Relaxed structures from a DFT study of these cases:
- tetrakis(tert-butoxo)hafnium adsorbed on β-Si3N4(0001) with 6.0 OH and 6.0 NH per nm²
- the reaction O-H* + Hf(OtBu)4 → O-Hf(OtBu)3* + tBuOH (Hf(OtBu)4 = tetrakis(tert-butoxo)hafnium) on β-Si3N4(0001) with 6.0 OH and 6.0 NH per nm²
- the reaction N-H* + Hf(OtBu)4 → N-Hf(OtBu)3* + tBuOH (Hf(OtBu)4 = tetrakis(tert-butoxo)hafnium) on β-Si3N4(0001) with 6.0 OH and 6.0 NH per nm²

They can include metastable forms and reference structures, such as a clean host or a free molecule. Learned potentials proposed many of the starting structures, and made any amorphous part.

A slab (C12H62HfN60O12Si45), relaxed in r2SCAN+rVV10 with the first 60 atoms held:
192
Lattice="13.1581 0 0 -6.5791 11.3953 0 0 0 30" pbc="T T F"
H 10.907 0.976 6
H 6.859 1.361 6
H 1.971 1.461 6
H 4.328 4.775 6
H 0.28 5.159 6
H 8.55 5.26 6
H -2.251 8.573 6
H 6.859 8.958 6
H 1.971 9.058 6
H 4.546 1.866 6.36
H -0.657 2.727 6.36
H 9.268 3.005 6.359
H -2.033 5.664 6.36
H 5.922 6.525 6.36
H 2.69 6.803 6.359
H 4.546 9.463 6.36
H -0.657 10.323 6.36
H -3.89 10.602 6.359
N 8.772 0 7.197
Si 10.487 0.212 7.197
Si 7.731 1.378 7.197
Si 1.52 2.207 7.197
N -0.203 2.392 7.197
N 4.609 2.426 7.197
N 8.752 2.779 7.197
N 2.193 3.798 7.197
Si 3.908 4.011 7.197
Si 1.152 5.177 7.197
Si 8.099 6.006 7.197
N -1.97 6.225 7.197
N 6.376 6.19 7.197
N 2.173 6.577 7.197
N -4.386 7.597 7.197
Si -2.672 7.809 7.197
Si 7.731 8.975 7.197
Si 1.52 9.804 7.197
N -0.203 9.989 7.197
N 4.609 10.023 7.197
N -4.406 10.375 7.197
N 4.386 0 8.649
N 10.985 1.02 8.649
N 1.97 1.372 8.649
N 6.782 1.406 8.649
Si 5.059 1.591 8.649
Si -1.152 2.42 8.649
Si 9.251 3.586 8.649
N -2.193 3.798 8.649
N 4.406 4.818 8.649
N 0.203 5.205 8.649
N 8.549 5.171 8.649
Si -1.52 5.39 8.649
Si 5.427 6.218 8.649
Si 2.672 7.384 8.649
N 4.386 7.597 8.649
N -2.173 8.617 8.649
N 1.97 8.969 8.649
N 6.782 9.003 8.649
Si 5.059 9.188 8.649
Si -1.152 10.017 8.649
Si -3.908 11.183 8.649
N 8.775 0.003 10.114
Si 10.493 0.196 10.089
Si 7.735 1.387 10.097
Si 1.514 2.201 10.105
N -0.215 2.398 10.096
N 4.613 2.413 10.104
N 8.759 2.79 10.096
N 2.191 3.796 10.122
Si 3.912 3.999 10.096
Si 1.161 5.188 10.097
Si 8.082 6.013 10.091
N -1.968 6.212 10.095
N 6.357 6.193 10.098
N 2.184 6.591 10.099
N -4.388 7.599 10.115
Si -2.669 7.803 10.102
Si 7.744 8.998 10.093
Si 1.508 9.809 10.093
N -0.216 9.992 10.101
N 4.618 10.007 10.1
N -4.399 10.401 10.127
N 11.005 0.993 11.534
Si -1.169 2.414 11.546
N 4.389 4.819 11.54
N 0.216 5.234 11.547
N 8.515 5.174 11.541
N 1.997 8.994 11.533
N 6.792 8.987 11.538
N 1.952 1.386 11.574
N 6.796 1.403 11.55
Si 5.066 1.575 11.568
Si 9.237 3.605 11.553
Si -1.507 5.39 11.555
Si 5.411 6.207 11.556
Si 2.67 7.411 11.555
N -2.181 8.601 11.554
Si 5.081 9.18 11.558
Si -1.166 10.008 11.567
N -2.198 11.39 11.637
N 10.958 3.801 11.651
N 4.387 7.599 11.666
Si -3.923 11.181 11.654
N 4.574 2.469 12.94
N -0.143 9.98 12.931
Si 10.482 0.222 12.992
Si 7.734 1.338 12.997
Si 1.526 2.262 12.991
N -0.177 2.446 12.957
N 8.752 2.724 12.953
Si 3.9 4.025 13.006
Si 1.146 5.188 13.013
Si 8.113 6.023 12.998
N -2.025 6.237 12.957
N 6.408 6.223 12.965
N 2.171 6.56 12.97
Si -2.673 7.833 13.024
Si 7.776 8.994 12.963
Si 1.534 9.805 13
N 4.602 10.042 12.985
N 2.193 3.832 13.143
N -4.384 7.599 13.144
N -4.431 10.378 13.073
N 2.213 11.383 13.137
H 9.53 2.626 13.606
H -0.479 3.177 13.603
H -2.494 5.61 13.608
H 2.943 6.465 13.629
H 6.089 6.925 13.63
H 4.094 9.426 13.622
H 4.848 2.022 13.809
H -0.675 9.829 13.786
H 11.858 1.459 14.132
H 8.425 4.206 14.164
H -0.57 5.785 14.221
H 6.039 9.62 14.166
O 10.944 1.14 14.262
O 6.777 1.405 14.327
O 4.358 4.871 14.33
O 0.163 5.152 14.318
H 5.284 5.156 14.26
O 8.61 5.155 14.293
H 1.837 8.055 14.27
O -2.078 8.633 14.308
O 2.047 9.001 14.331
O 6.84 9.08 14.34
O 1.86 1.447 14.388
H 2.637 1.723 14.909
H 6.974 0.735 14.986
H -2.7 8.723 15.078
Hf -4.554 10.709 15.284
H -3.188 6.451 15.768
O 3.523 0.426 15.933
H 7.546 6.996 15.913
H 4.498 10.935 15.889
H 5.473 2.255 15.955
O -3.887 9.044 16.123
H -0.589 11.064 16.19
H -1.04 1.843 16.292
O -6.034 11.118 16.419
H 4.029 2.879 16.767
C -3.019 6.883 16.753
H -2.009 7.294 16.804
C 4.863 2.178 16.854
C 7.691 7.402 16.913
H 5.056 9.545 16.851
C 4.826 10.613 16.875
C 4.335 0.761 17.056
C -4.057 7.96 17.057
H 6.956 8.19 17.079
C -1.116 11.132 17.144
C 12.635 0.005 17.316
C -0.772 1.51 17.293
H -1.524 10.141 17.345
H -3.1 6.076 17.484
H 0.128 2.04 17.61
H 7.525 6.602 17.637
H 4.002 10.768 17.574
H 5.473 2.487 17.706
H -0.401 11.387 17.929
H 11.57 1.774 17.969
H 2.666 1.445 18.234
C 3.483 0.726 18.319
C -3.838 8.482 18.471
H -3.52 11.129 18.466
H -2.823 8.863 18.592
H -4.543 9.278 18.701
C 6.454 10.968 18.724
H 6.594 9.887 18.767
H 0.797 0.064 19.034
H 4.079 0.982 19.198
H -3.985 7.675 19.192
H 5.667 11.235 19.431
